Relaxed surfaces of Sc2Si2O7 (Fd-3m)

Miller indices refer to the conventional cell with roughly a = 9.3 Å. A slab's termination, or an adsorbate's site, needn't be the most stable one. Unless it was free, the lattice is the bulk crystal's, which may come from another functional.

A (110) slab (56 O, 16 Sc and 16 Si atoms), relaxed in r2SCAN+rVV10:
88
Lattice="6.555 0 0 0 9.2702 0 0 0 28.0101" pbc="T T F"
O 3.568 1.471 7.205
O 6.265 1.471 7.205
Sc 1.639 2.725 7.53
Si 4.916 2.466 7.678
O 3.631 3.748 7.786
O 6.201 3.748 7.786
O 1.639 4.365 8.832
Sc 0.01 0.26 8.933
Sc 3.268 0.26 8.933
O 1.639 8.235 8.891
O 4.916 8.431 8.913
O 1.639 1.604 9.118
O 4.916 5.396 9.114
Si 3.332 4.731 9.161
Si 6.501 4.731 9.161
O 4.916 1.928 9.253
O 0.353 6.182 9.942
O 2.924 6.182 9.942
Sc 4.916 7.1 10.365
Si 1.639 7.288 10.404
O 3.534 3.712 10.509
O 6.299 3.712 10.509
Si 4.916 2.506 10.862
Sc 1.639 2.322 10.953
O 0.318 8.301 10.991
O 2.959 8.301 10.991
O 3.602 1.382 11.159
O 6.231 1.382 11.159
O 4.916 5.942 12.181
O 1.639 6.331 12.211
Si 0 0.126 12.322
Si 3.278 0.126 12.322
O 1.639 0.787 12.381
O 4.916 8.779 12.373
O 4.916 3.167 12.465
O 1.639 3.591 12.512
Sc 3.29 4.752 12.506
Sc 6.543 4.752 12.506
O 0.34 8.214 13.583
O 2.938 8.214 13.583
O 3.602 1.272 13.737
O 6.23 1.272 13.737
Sc 4.916 7.175 13.78
Si 1.639 7.034 13.866
Si 4.916 2.399 14.144
Sc 1.639 2.54 14.23
O 0.325 5.907 14.273
O 2.953 5.907 14.273
O 3.617 3.578 14.427
O 6.215 3.578 14.427
Sc 0.012 0.117 15.505
Sc 3.265 0.117 15.505
O 1.639 7.802 15.545
O 4.916 8.226 15.498
O 1.639 4.144 15.637
O 4.916 5.422 15.629
Si 0 4.762 15.688
Si 3.277 4.762 15.688
O 1.639 1.307 15.829
O 4.916 1.695 15.799
O 0.324 6.017 16.851
O 2.953 6.017 16.851
O 3.596 3.666 17.019
O 6.237 3.666 17.019
Sc 4.916 6.957 17.057
Si 1.639 7.141 17.149
O 0.256 8.347 17.501
O 3.021 8.347 17.501
Sc 1.639 2.465 17.645
Si 4.916 2.653 17.606
O 3.631 1.547 18.068
O 6.202 1.547 18.068
Si 0.054 0.096 18.85
Si 3.223 0.096 18.85
O 1.639 6.563 18.757
O 1.639 0.761 18.897
O 4.916 6.239 18.893
O 4.916 3.6 19.119
O 1.639 3.796 19.097
Sc 3.287 4.895 19.077
Sc 6.545 4.895 19.077
O 4.916 9.001 19.178
O 0.354 8.383 20.224
O 2.924 8.383 20.224
Si 1.639 7.101 20.332
Sc 4.916 7.36 20.48
O 0.29 6.106 20.805
O 2.987 6.106 20.805

A (110) slab (56 O, 16 Sc and 16 Si atoms), relaxed in r2SCAN+rVV10 with the first 30 atoms held:
88
Lattice="6.555 0 0 0 9.2702 0 0 0 26.7055" pbc="T T F"
Sc 1.639 2.318 11.062
Si 4.916 2.318 11.062
Si 1.639 6.953 11.062
Sc 4.916 6.953 11.062
O 3.612 1.159 11.396
O 6.221 1.159 11.396
O 0.334 8.111 11.396
O 2.943 8.111 11.396
Si 0 0 12.7
Si 3.278 0 12.7
O 1.639 0.686 12.7
O 4.916 3.004 12.7
O 1.639 3.476 12.7
Sc 0 4.635 12.7
Sc 3.278 4.635 12.7
O 4.916 5.794 12.7
O 1.639 6.266 12.7
O 4.916 8.584 12.7
O 3.612 1.159 14.005
O 6.221 1.159 14.005
O 0.334 8.111 14.005
O 2.943 8.111 14.005
Sc 1.639 2.318 14.339
Si 4.916 2.318 14.339
Si 1.639 6.953 14.339
Sc 4.916 6.953 14.339
O 3.612 3.476 14.673
O 6.221 3.476 14.673
O 0.334 5.794 14.673
O 2.943 5.794 14.673
O 3.587 1.337 7.358
O 6.246 1.337 7.358
O 0.309 7.933 7.358
O 2.968 7.933 7.358
Sc 1.639 2.52 7.824
Sc 4.916 6.75 7.824
Si 4.916 2.289 7.951
Si 1.639 6.981 7.951
O 3.66 3.489 8.163
O 6.172 3.489 8.163
O 0.383 5.782 8.163
O 2.895 5.782 8.163
Sc 0 0 8.892
Sc 3.278 0 8.892
O 1.639 1.222 9.307
O 4.916 8.048 9.307
Si 0 4.635 9.392
Si 3.278 4.635 9.392
O 4.916 1.573 9.46
O 1.639 3.92 9.454
O 4.916 5.35 9.454
O 1.639 7.697 9.46
O 3.624 3.501 10.767
O 6.209 3.501 10.767
O 0.346 5.77 10.767
O 2.931 5.77 10.767
Sc 0 0 15.78
Sc 3.278 0 15.78
Si 0 4.635 15.914
Si 3.278 4.635 15.914
O 1.639 1.155 16.026
O 1.639 3.97 15.978
O 4.916 5.3 15.978
O 4.916 8.115 16.026
O 4.916 1.601 16.079
O 1.639 7.669 16.079
O 3.596 3.486 17.242
O 6.237 3.486 17.242
O 0.318 5.785 17.242
O 2.959 5.785 17.242
Sc 1.639 2.507 17.579
Sc 4.916 6.763 17.579
Si 4.916 2.427 17.725
Si 1.639 6.843 17.725
O 3.505 1.273 18.132
O 6.328 1.273 18.132
O 0.227 7.997 18.132
O 3.05 7.997 18.132
Si 0 0 19.111
Si 3.278 0 19.111
Sc 0 4.635 19.091
Sc 3.278 4.635 19.091
O 4.916 3.184 19.266
O 1.639 3.436 19.288
O 4.916 5.834 19.288
O 1.639 6.086 19.266
O 1.639 0.214 19.708
O 4.916 9.056 19.708

A (331) slab (70 O, 20 Sc and 20 Si atoms), relaxed in r2SCAN+rVV10 with the first 43 atoms held:
110
Lattice="6.555 0 0 3.2775 14.2864 0 0 0 25.9673" pbc="T T F"
Si 3.278 4.511 11.014
Si 6.555 4.511 11.014
Si 4.916 11.655 11.014
Sc 8.194 11.655 11.014
O 1.639 3.844 11.172
O 3.612 10.603 11.605
O 6.221 10.603 11.605
O 4.916 1.588 11.703
O 1.639 1.128 11.812
O 2.943 5.939 12.018
O 6.889 5.939 12.018
Sc 0 0 12.078
Sc 3.278 0 12.078
Si 1.639 7.143 12.078
Sc 4.916 7.143 12.078
O 2.943 8.348 12.137
O 6.889 8.348 12.137
O 8.194 13.159 12.344
O 4.916 12.699 12.452
O 3.612 3.683 12.55
O 6.221 3.683 12.55
O 8.194 10.443 12.984
Sc 1.639 2.632 13.141
Si 4.916 2.632 13.141
Si 3.278 9.775 13.141
Si 6.555 9.775 13.141
O 4.916 9.107 13.299
O 3.612 1.58 13.732
O 6.221 1.58 13.732
O 1.639 6.851 13.83
O 4.916 6.391 13.939
O 3.612 11.202 14.145
O 6.221 11.202 14.145
Sc 3.278 5.263 14.204
Sc 6.555 5.263 14.204
Si 4.916 12.407 14.204
Sc 8.194 12.407 14.204
O 3.612 13.611 14.264
O 6.221 13.611 14.264
O 1.639 4.136 14.47
O 4.916 3.676 14.579
O 2.943 8.946 14.677
O 6.889 8.946 14.677
O 4.916 5.104 7.458
O 1.639 5.411 7.481
Sc 3.247 4.081 7.946
Sc 6.586 4.081 7.946
O 4.916 2.478 8.083
O 1.639 2.765 8.054
O 3.056 7.597 8.388
O 6.777 7.597 8.388
O 4.916 13.662 8.417
O 8.194 13.19 8.581
Sc 4.916 6.633 8.714
Si 1.639 6.562 8.808
Si 3.286 13.62 9.028
Si 6.547 13.62 9.028
O 2.945 5.38 9.53
O 6.887 5.38 9.53
O 4.916 10.678 9.572
O 3.529 0.801 9.656
O 6.304 0.801 9.656
Si 4.916 2.079 9.694
O 8.194 10.279 9.658
Sc 1.639 2.159 9.859
Sc 3.246 9.06 9.904
Sc 6.586 9.06 9.904
O 3.59 3.111 10.047
O 6.242 3.111 10.047
O 4.916 7.959 10.298
O 8.194 7.469 10.351
O 3.522 12.762 10.407
O 6.311 12.762 10.407
O 4.916 5.143 10.949
O 1.639 1.461 15.137
Sc 4.916 8.123 15.091
Si 8.194 7.95 15.199
Si 3.262 0.757 15.303
Si 6.571 0.757 15.303
O 4.916 0.108 15.469
O 2.994 6.8 15.842
O 6.839 6.8 15.842
O 4.916 12.012 15.971
Si 4.916 3.331 16.197
O 8.194 11.691 16.215
O 3.625 2.221 16.284
O 6.207 2.221 16.284
Sc 1.639 3.283 16.371
O 3.661 4.479 16.638
O 6.171 4.479 16.638
O 8.194 8.859 16.704
O 4.916 9.279 16.785
O 3.653 14.205 16.794
O 6.179 14.205 16.794
Sc 3.283 10.613 16.874
Sc 6.549 10.613 16.874
Si 3.206 6.009 17.3
Si 6.626 6.009 17.3
Si 4.916 13.07 17.256
Sc 8.194 13.323 17.314
O 1.639 5.221 17.487
O 4.916 6.402 17.607
O 3.586 12.255 18.058
O 6.247 12.255 18.058
Si 8.194 8.484 18.339
O 2.896 7.189 18.469
O 6.937 7.189 18.469
Sc 4.916 8.326 18.518
O 2.985 9.512 18.685
O 6.847 9.512 18.685
